Relaxed structures: amorphous Zn68Sn25Ga7 oxide

A learned potential made each cell by melting and quenching, and DFT then relaxed it at 0 K.

A cell of the glass, with its volume free (Ga4O58Sn11Zn30), relaxed in r2SCAN+rVV10:
103
Lattice="10.8527 0 0 0 10.8527 0 0 0 10.8527" pbc="T T T"
Zn 5.46 3.038 0.078
Ga 7.788 0.556 0.169
O 9.922 5.144 0.238
Zn 2.706 3.511 0.283
Sn 0.754 9.076 0.345
Zn 5.896 6.114 0.563
O 6.218 1.309 0.789
O 6.763 4.254 0.929
Zn 10.712 1.685 1.034
Sn 0.642 6.189 1.057
Ga 8.479 8.368 1.057
O 1.952 7.808 1.448
O 5.035 9.395 1.388
Zn 8.435 5.139 1.459
O 8.353 10.195 1.488
O 4.06 3.471 1.577
O 3.2 0.681 1.691
O 10.206 7.852 1.712
O 0.391 10.537 1.666
O 7.577 6.925 1.751
O 4.871 6.484 2.128
Sn 5.095 0.413 2.206
Zn 3.777 8.074 2.188
Zn 6.893 3.329 2.721
O 0.149 1.906 2.877
Zn 4.363 4.769 2.904
O 0.694 5.475 2.907
O 8.776 3.983 3.006
Zn 1.928 1 3.062
Sn 10.034 10.778 3.293
Zn 6.491 6.722 3.351
O 5.841 1.885 3.501
Zn 9.924 7.694 3.734
O 6.153 4.832 3.926
Zn 1.988 6.492 3.949
O 3.196 8.032 4.008
O 5.205 10.322 4.044
Zn 10.031 5.138 4.115
O 8.971 9.298 4.083
Zn 9.741 2.729 4.18
O 8.771 1.079 4.292
O 3.168 1.564 4.537
Zn 7.177 9.906 4.48
O 0.874 10.754 4.482
O 3.241 5.159 4.614
O 8.773 6.444 4.79
O 6.511 8.021 4.79
Zn 1.814 9.118 4.829
O 0.616 7.549 4.944
Zn 2.987 3.384 5.064
Zn 4.596 8.661 5.236
Sn 5.068 1.176 5.311
O 10.586 3.918 5.562
Ga 6.541 4.15 5.569
Zn 1.942 0.858 6.023
O 4.948 3.266 6.001
O 6.688 0.187 6.088
O 7.866 3.003 6.064
O 3.141 9.972 6.064
Zn 8.398 1.11 6.243
Zn 3.9 5.866 6.296
Sn 7.715 7.303 6.259
O 2.35 2.734 6.832
O 6.749 5.575 6.802
Zn 0.33 7.197 6.796
O 4.539 7.509 6.778
Zn 9.233 3.918 7.021
Zn 0.941 3.902 7.25
O 4.546 1.075 7.335
O 9.414 7.675 7.468
O 9.403 0.117 7.557
O 7.04 8.668 7.582
O 1.449 0.264 7.821
O 1.868 7.917 7.79
Sn 4.114 2.965 7.98
O 3.427 4.956 7.99
O 0.603 5.62 8
Sn 2.807 9.634 8.016
Zn 6.015 10.704 7.988
O 10.404 2.806 8.265
Zn 5.32 7.63 8.517
Ga 6.817 4.977 8.642
Sn 8.71 9.316 8.632
O 8.666 4.832 8.656
O 4.636 9.59 8.812
Sn 10.757 0.948 8.909
O 5.894 3.431 8.901
Sn 2.232 6.322 9.087
Zn 9.692 6.441 9.324
O 7.353 10.614 9.429
O 6.337 6.408 9.611
O 10.36 10.015 9.819
O 3.709 2.358 9.874
Zn 9.559 3.585 9.939
O 3.784 7.234 9.899
O 0.552 7.315 10.129
O 8.625 7.965 10.118
O 2.355 9.859 10.158
O 1.058 1.819 10.415
O 9.191 1.762 10.637
Zn 4.153 8.989 10.633
Zn 2.753 0.855 10.659
O 1.859 5.098 10.708

A cell of the glass, with its volume free (Ga2O55Sn11Zn30), relaxed in r2SCAN+rVV10:
98
Lattice="10.6917 0 0 0 10.6917 0 0 0 10.6917" pbc="T T T"
O 6.521 5.637 0.088
O 3.706 6.725 0.117
Zn 7.802 4.19 0.151
O 8.821 0.927 0.463
O 4.117 3.998 0.562
Ga 2.59 2.959 0.695
O 0.978 3.706 1.175
Sn 4.962 5.689 1.366
O 9.121 7.235 1.509
O 3.705 9.203 1.461
O 1.139 6.796 1.675
Sn 4.404 0.371 1.779
O 6.346 0.937 1.883
O 2.82 1.562 1.9
O 8.34 3.804 1.928
O 5.797 7.465 2.12
Zn 9.64 0.352 2.178
O 0.636 9.963 2.201
Zn 7.573 7.954 2.426
Zn 10.15 3.744 2.506
Sn 10.618 8.134 2.515
Zn 6.822 2.58 2.696
O 5.774 4.318 2.668
Zn 1.788 5.449 2.847
O 3.717 6.083 2.976
O 8.71 9.45 3.004
O 10.287 1.907 3.198
Sn 4.193 8.104 3.223
Zn 1.558 2.111 3.393
Zn 7.517 4.874 3.384
Zn 2.031 10.177 3.604
O 4.208 10.306 3.655
O 2.384 3.818 3.761
O 0.031 5.064 3.852
O 2.322 8.295 3.878
Zn 4.306 4.26 4.05
O 7.831 6.484 4.266
O 7.557 3.107 4.481
O 10.432 7.956 4.544
O 4.658 2.431 4.813
O 5.366 8.237 4.839
O 1.758 0.875 4.915
Zn 9.258 2.166 4.857
Zn 8.833 9.359 4.926
Zn 9.65 6.196 4.952
Zn 1.086 4.158 5.316
Zn 5.278 10.264 5.343
Zn 1.479 7.751 5.497
O 5.385 5.07 5.59
O 9.548 0.366 5.79
O 6.755 0.72 5.756
Sn 6.499 6.833 5.795
Sn 6.227 2.686 6.032
Zn 3.246 2.128 6.07
O 10.222 3.295 6.114
O 7.876 8.4 6.275
Sn 0.71 0.306 6.602
O 2.462 3.949 6.653
O 2.628 6.819 6.806
O 1.411 9.16 6.817
Zn 3.892 5.293 6.9
O 10.208 5.949 6.904
Zn 8.117 0.676 7.159
O 4.545 10.118 7.187
O 7.566 5.67 7.318
O 7.781 2.734 7.368
O 5.476 7.501 7.422
Zn 3.483 8.505 7.351
O 2.167 1.302 7.498
Zn 8.953 7.357 7.503
O 4.892 2.412 7.609
Sn 9.145 4.188 7.62
Zn 1.194 6.179 7.962
Zn 6.143 9.392 8.132
Zn 1.687 3.107 8.281
O 10.515 10.577 8.42
O 4.922 5.148 8.585
Zn 3.614 0.473 8.668
O 7.398 0.028 8.8
O 10.407 2.839 8.804
Zn 0.964 9.106 8.888
Sn 6.36 6.608 9.031
O 8.099 7.66 9.152
O 2.889 9.284 9.232
O 1.629 4.886 9.333
Sn 4.812 3.354 9.386
O 0.457 7.375 9.466
Zn 9.826 1.168 9.573
O 9.114 4.976 9.614
O 3.018 2.332 9.672
O 5.719 8.424 9.84
O 6.592 2.787 10.162
Zn 0.051 4.163 10.263
Zn 9.409 6.959 10.337
O 4.885 0.453 10.441
Sn 6.897 0.838 10.537
Ga 4.027 8.516 10.47
Zn 1.823 6.41 10.611

A cell of the glass, with its volume free (Ga4O58Sn11Zn30), relaxed in r2SCAN+rVV10:
103
Lattice="10.779 0 0 0 10.779 0 0 0 10.779" pbc="T T T"
O 0.796 8.648 0.384
O 5.184 7.111 0.713
Sn 9.87 1.387 0.828
Zn 6.97 2.51 0.827
Zn 4.754 10.659 0.804
O 4.991 1.764 0.971
Ga 9.373 4.411 0.974
O 2.102 6.045 0.972
Zn 8.205 9.179 0.978
Sn 0.318 6.895 1.215
O 7.704 5.286 1.342
O 3.666 3.919 1.519
Zn 2.016 9.746 1.474
O 0.997 1.87 1.628
O 6.427 9.755 1.59
O 9.271 7.801 1.889
O 9.051 2.841 1.982
O 9.123 10.673 2.105
Zn 1.865 3.48 2.354
Zn 3.501 5.691 2.36
Sn 5.288 8.23 2.351
O 3.8 9.557 2.393
O 10.214 5.362 2.504
O 6.745 2.181 2.789
Sn 4.76 2.669 2.83
Zn 7.239 0.291 2.904
Sn 8.281 6.214 2.99
O 0.911 7.564 3.134
Zn 10.188 9.221 3.151
O 1.159 10.126 3.162
O 6.958 7.679 3.358
O 2.953 2.075 3.503
O 4.091 7.121 3.539
O 1.928 4.908 3.748
Ga 1.395 1.044 3.803
O 4.821 4.441 3.84
Zn 2.521 8.585 3.833
Zn 8.558 2.766 3.857
O 7.875 4.633 4.382
Sn 0.394 6.041 4.397
O 10.685 1.953 4.502
O 6.571 10.206 4.543
O 9.221 6.816 4.668
Ga 7.547 8.665 4.934
O 9.333 9.368 4.983
O 5.364 2.146 5.053
Zn 3.355 4.798 5.125
Zn 6.144 3.96 5.157
O 8.105 1.69 5.425
Zn 4.783 7.417 5.461
O 2.005 0.641 5.553
Zn 9.662 0.609 5.593
Zn 3.538 1.912 5.633
O 3.366 8.734 5.552
O 10.419 4.737 5.744
O 0.974 7.339 5.893
Zn 0.648 3.062 5.99
O 6.627 7.488 6.009
Sn 6.446 0.754 6.137
O 2.595 3.439 6.269
Sn 8.537 5.484 6.265
O 3.829 6.072 6.498
Ga 3.004 10.198 6.48
Sn 10.361 8.554 6.73
O 4.556 0.422 6.9
O 6.65 4.698 6.858
O 10.239 10.518 7.191
O 8.99 7.204 7.297
O 7.304 9.949 7.299
Zn 2.222 6.882 7.407
O 0.543 2.756 7.946
Zn 5.184 5.677 7.857
Zn 7.302 8.019 7.871
O 6.778 1.672 8.02
O 8.873 4.476 8.038
O 2.299 10.501 8.147
Zn 0.679 0.862 8.212
Zn 2.689 3.654 8.182
Zn 7.206 3.508 8.456
O 0.542 8.277 8.456
O 1.506 5.322 8.559
Zn 4.015 0.566 8.857
Sn 10.594 4.394 8.973
O 6.284 6.868 9.002
O 3.31 7.63 8.996
Sn 7.304 0.055 9.132
O 4.093 4.751 9.175
O 3.138 2.206 9.47
Zn 2.118 9.055 9.49
O 5.457 10.153 9.657
Zn 5.018 8.182 9.754
O 8.37 9.229 9.816
Zn 10.298 9.315 9.76
Zn 2.853 5.984 10.021
O 0.137 0.435 10.152
O 6.479 3.821 10.244
O 10.062 3.185 10.483
Zn 4.452 3.343 10.505
O 8.025 1.161 10.64
O 10.148 5.746 10.577
Zn 1.962 1.379 10.748
Zn 6.45 5.76 10.657
O 2.955 10.454 10.744

A cell of the glass, with its volume free (Ga2O55Sn11Zn30), relaxed in r2SCAN+rVV10:
98
Lattice="10.6117 0 0 0 10.6117 0 0 0 10.6117" pbc="T T T"
O 9.927 9.409 0.187
O 8.558 1.437 0.305
O 10.552 4.972 0.272
Zn 4.31 6.688 0.275
Sn 3.328 9.664 0.357
O 2.389 5.899 0.471
O 7.271 8.143 0.504
Ga 6.142 4.299 0.766
O 7.964 4.707 1.181
O 1.703 8.571 1.187
Zn 3.575 2.453 1.371
O 4.353 8.322 1.524
O 1.964 3.558 1.729
O 5.692 5.899 1.671
O 3.3 0.554 1.815
O 0.365 0.76 1.773
Zn 6.055 9.37 1.753
O 5.315 3.027 1.912
Sn 7.638 6.813 2.023
Sn 0.705 5.64 2.071
O 9.766 7.14 2.071
Sn 10.583 9.15 2.093
Zn 8.247 0.864 2.165
O 6.355 0.393 2.752
Zn 0.745 2.427 2.774
Zn 8.581 4.09 2.948
Zn 3.265 7.485 2.873
O 9.005 9.927 2.974
O 6.782 8.209 3.241
O 10.473 4.224 3.313
O 7.948 2.39 3.451
Zn 5.585 5.291 3.548
O 1.695 6.576 3.5
Sn 2.738 0.102 3.667
Sn 5.847 2.062 3.686
O 7.628 5.592 3.754
O 1.028 9.445 3.809
O 4.464 6.593 4.306
O 3.509 9.027 4.252
O 1.418 1.436 4.373
O 5.154 3.75 4.523
Zn 7.945 9.384 4.469
Zn 5.294 8.296 4.555
O 4.151 1.183 4.783
Zn 0.063 0.04 5.095
Zn 1.848 8.194 5.232
Zn 8.537 2.029 5.315
Zn 0.328 4.54 5.33
O 2.187 4.204 5.422
Zn 3.167 5.746 5.433
Zn 8.152 5.974 5.599
O 8.877 0.157 5.679
O 6.61 1.89 5.705
Zn 2.765 2.459 5.693
O 8.463 7.888 5.679
O 6.109 9.601 5.722
O 10.061 2.896 6.013
Zn 5.857 3.679 6.309
O 9.934 5.82 6.509
O 0.713 9.297 6.471
O 2.777 7.22 6.583
Sn 5.333 0.608 6.675
O 6.719 5.263 6.855
Zn 7.059 8.354 6.884
Zn 9.937 8.057 7.02
O 1.837 1.652 7.274
O 4.564 2.485 7.379
Zn 8.489 0.092 7.589
O 3.792 10.302 7.609
Zn 3.851 8.233 7.74
Zn 1.59 10.272 7.797
Sn 0.149 2.585 7.867
O 6.657 0.412 8.247
O 5.764 7.729 8.184
O 8.332 8.896 8.283
O 10.123 0.691 8.404
O 1.167 4.447 8.376
Sn 9.975 5.474 8.528
Ga 6.544 6.045 8.525
O 9.139 3.63 8.57
Zn 3.166 1.443 8.717
Zn 4.969 3.537 8.947
O 0.073 7.325 8.888
O 8.225 6.204 9.243
Zn 6.435 9.136 9.417
O 3.368 8.095 9.634
O 1.986 0.045 9.746
O 5.284 5.331 9.716
O 0.602 2.446 9.934
Zn 8.936 8.006 9.915
O 3.415 2.915 10.016
O 6.544 3.07 10.001
Zn 6.637 1.169 10.108
Zn 1.547 7.461 10.076
Sn 1.729 4.07 10.336
Sn 10.503 0.662 10.432
Zn 8.65 3.41 10.421
O 5.328 10.323 10.565

A cell of the glass, with its volume free (Ga4O58Sn11Zn30), relaxed in r2SCAN+rVV10:
103
Lattice="10.79 0 0 0 10.79 0 0 0 10.79" pbc="T T T"
O 8.999 7.826 0.048
Zn 7.094 7.989 0.131
Zn 2.04 10.222 0.407
O 6.51 9.87 0.501
O 0.8 8.622 0.644
Ga 4.726 10.139 0.766
Ga 2.189 2.77 0.855
O 8.643 4.182 1.038
Zn 10.621 4.664 1.079
O 3.425 8.917 1.185
Zn 4.706 5.675 1.376
Zn 8.187 10.603 1.538
O 6.136 4.289 1.606
O 1.869 1.023 1.652
Zn 5.244 2.41 1.727
O 6.566 6.916 1.745
O 9.903 1.401 1.828
Zn 10.106 7.911 1.796
O 3.591 3.434 1.927
O 4.74 0.547 2.295
O 7.135 1.321 2.332
Zn 8.545 2.607 2.447
O 1.004 3.611 2.392
O 9.846 6 2.432
Sn 7.775 5.436 2.474
Zn 2.637 7.874 2.591
O 8.715 9.135 2.649
O 3.36 6.11 2.737
Zn 7.022 8.213 3.202
Zn 3.113 0.538 3.257
Sn 0.55 1.741 3.276
O 0.834 7.87 3.389
Sn 2.659 4.378 3.501
O 7.957 3.876 3.708
Sn 6.192 0.536 3.942
O 8.088 6.76 4.053
O 5.77 9.354 4.095
O 3.008 9.525 4.053
O 2.36 2.067 4.185
O 0.301 10.714 4.238
Zn 9.287 9.906 4.329
Sn 10.366 6.441 4.358
O 1.228 5.253 4.639
O 7.895 0.253 4.914
O 10.428 2.358 5.078
O 3.839 4.186 5.101
O 5.27 6.875 5.147
Sn 1.262 9.124 5.079
O 5.237 1.676 5.198
Sn 4.314 8.568 5.331
Zn 8.806 3.574 5.356
O 10.189 8.269 5.388
Zn 7.31 6.396 5.716
O 9.658 5.272 5.848
O 2.461 7.727 5.9
Zn 3.477 2.391 5.966
Ga 4.686 5.419 6.145
Zn 0.677 4.244 6.183
O 6.432 4.917 6.608
Sn 0.347 1.13 6.674
Zn 6.108 2.886 6.676
O 1.73 10.419 6.677
Zn 7.951 0.606 6.822
O 7.989 2.568 6.772
O 1.721 2.651 6.878
O 9.704 10.542 7.045
O 7.598 7.726 7.099
Zn 9.276 8.6 7.066
O 4.558 9.376 7.09
Zn 2.096 6.739 7.551
O 4.514 2.743 7.701
O 3.856 5.816 7.733
Zn 6.314 9.028 7.905
O 0.912 5.186 7.954
O 6.77 0.05 8.169
Zn 8.912 3.39 8.212
Zn 2.959 9.785 8.211
O 10.471 2.173 8.333
Zn 7.086 6.097 8.374
O 10.485 7.831 8.413
Zn 1.433 3.39 8.774
O 8.77 5.156 8.896
Ga 10.375 6.027 9.037
O 2.541 8.05 8.988
Zn 4.343 1.632 9.24
Zn 4.134 4.433 9.161
Zn 4.315 7.216 9.233
O 6.129 7.65 9.298
O 6.058 4.765 9.422
O 0.717 10.76 9.747
Zn 7.062 0.574 9.933
O 8.346 2.301 9.88
O 2.986 2.991 9.941
Sn 10.292 9.087 9.962
O 3.764 10.723 9.977
Sn 10.195 1.472 10.313
O 8.995 10.619 10.489
O 5.804 2.038 10.626
Sn 7.066 3.669 10.633
O 0.492 5.938 10.621
O 3.656 5.963 10.592
O 0.521 3.066 10.68
Zn 2.043 7.095 10.706

A cell of the glass, with its volume free (Ga2O55Sn11Zn30), relaxed in r2SCAN+rVV10:
98
Lattice="10.5671 0 0 0 10.5671 0 0 0 10.5671" pbc="T T T"
O 8.144 1.455 0.108
O 3.59 6.313 0.195
Zn 7.76 10.074 0.231
O 5.267 4.064 0.289
O 9.593 9.358 0.334
Zn 0.737 10.351 0.388
O 0.638 1.793 0.541
O 7.851 4.515 0.54
Zn 4.456 0.103 0.592
Zn 6.753 2.744 0.711
O 0.881 6.459 0.668
Zn 2.305 2.474 1.212
Zn 9.501 2.024 1.465
O 4.374 8.948 1.483
Sn 4.4 5.234 1.679
O 2.465 4.251 1.848
O 3.462 1.13 1.947
Zn 10.381 5.372 1.904
O 6.041 6.58 1.861
O 9.234 7.112 1.868
O 1.192 9.179 1.905
Zn 7.806 5.798 2.034
O 7.436 9.347 2.128
O 6.328 1.75 2.441
Sn 9.611 9.051 2.419
O 9.608 3.67 2.477
Zn 1.878 7.325 2.514
O 9.551 0.498 2.713
Zn 2.896 9.95 2.726
Sn 5.788 8.44 2.782
O 3.618 6.496 3.091
Zn 7.685 0.651 3.218
O 4.874 4.065 3.315
Sn 4.648 1.954 3.475
O 0.882 5.92 3.473
Zn 1.648 4.115 3.717
O 4.851 10.046 3.994
O 8.426 5.622 4.137
Ga 9.082 3.869 4.249
O 2.481 8.777 4.196
O 9.992 8.581 4.357
O 2.91 1.751 4.5
Zn 10.114 6.676 4.609
O 5.632 7.486 4.564
Sn 4.365 5.576 4.719
O 7.562 10.202 4.779
O 0.185 3.492 5.013
Zn 1.014 9.585 5.125
O 5.351 2.19 5.417
O 2.893 4.331 5.354
Zn 7.226 6.541 5.414
O 8.163 2.835 5.485
Sn 4.074 8.736 5.499
Zn 6.23 0.395 5.772
O 5.972 5.115 5.863
Zn 8.762 9.443 5.984
O 10.479 0.066 6.233
Zn 10.066 1.965 6.173
O 3.671 6.832 6.194
Sn 3.397 2.512 6.321
O 0.436 6.291 6.391
Zn 1.144 4.519 6.474
O 8.19 7.609 6.607
Sn 6.604 3.328 6.725
O 2.368 8.957 6.746
O 5.408 9.44 6.835
O 1.612 2.792 7.243
Ga 1.806 7.263 7.348
O 3.744 0.998 7.575
O 6.649 1.385 7.56
O 4.622 3.688 7.591
Zn 9.604 6.795 7.67
Zn 4.481 5.741 7.761
O 9.644 2.341 8.097
Zn 10.328 9.75 8.108
O 8.438 9.849 8.072
Zn 2.498 10.192 8.181
O 7.337 4.187 8.336
O 2.499 5.788 8.258
Zn 7.286 8.054 8.404
Sn 5.348 0.054 8.508
O 0.487 7.978 8.528
Zn 8.27 1.162 8.695
O 5.659 6.787 8.861
O 1.014 0.339 9.08
Sn 0.814 2.397 9.091
O 8.592 6.597 9.289
Zn 4.459 2.995 9.404
Zn 8.929 4.469 9.397
O 0.253 4.335 9.511
O 3.784 9.619 9.499
O 6.372 9.306 9.717
Zn 6.59 5.396 9.819
O 2.591 3.243 9.88
O 5.327 1.397 10.056
Sn 1.986 5.248 10.134
Zn 4.626 7.933 10.16
Zn 9.939 7.46 10.407
